Relaxed crystal structures

Li2MgGeO4 (P2/c), relaxed in r2SCAN:
{"group": "P2/c", "cell": {"a": 5.079, "b": 5.84, "c": 4.993, "beta": 109.33}, "sites": [["Li", "2f", 0.5, 0.382, 0.25], ["Li", "2f", 0.5, 0.8686, 0.25], ["Mg", "2e", 0, 0.6222, 0.25], ["Ge", "2e", 0, 0.1307, 0.25], ["O", "4g", 0.216, 0.1093, 0.0002], ["O", "4g", 0.2305, 0.6438, 0.9772]]}

Li2MgSiO4 (P2/c), relaxed in r2SCAN:
{"group": "P2/c", "cell": {"a": 4.998, "b": 5.724, "c": 4.817, "beta": 109}, "sites": [["Li", "2f", 0.5, 0.3664, 0.25], ["Li", "2f", 0.5, 0.8711, 0.25], ["Mg", "2e", 0, 0.6221, 0.25], ["Si", "2e", 0, 0.1272, 0.25], ["O", "4g", 0.2057, 0.1032, 0.0026], ["O", "4g", 0.2249, 0.6561, 0.9663]]}

Li2MgGeO4 (Imma), relaxed in r2SCAN:
{"group": "Imma", "cell": {"a": 5.882, "b": 5.78, "c": 8.197}, "sites": [["Li", "4b", 0, 0, 0.5], ["Li", "4c", 0.25, 0.25, 0.25], ["Mg", "4d", 0.25, 0.25, 0.75], ["Ge", "4a", 0, 0, 0], ["O", "8h", 0, 0.9938, 0.2265], ["O", "8i", 0.2266, 0.25, -0.0004]]}

Li2MgGeO4 (I-4m2), relaxed in r2SCAN:
{"group": "I-4m2", "cell": {"a": 4.003, "c": 8.615}, "sites": [["Ge", "2a", 0, 0, 0], ["Li", "2b", 0, 0, 0.5], ["Mg", "2c", 0, 0.5, 0.25], ["Li", "2d", 0, 0.5, 0.75], ["O", "4e", 0, 0, 0.2106], ["O", "4f", 0, 0.5, 0.008]]}
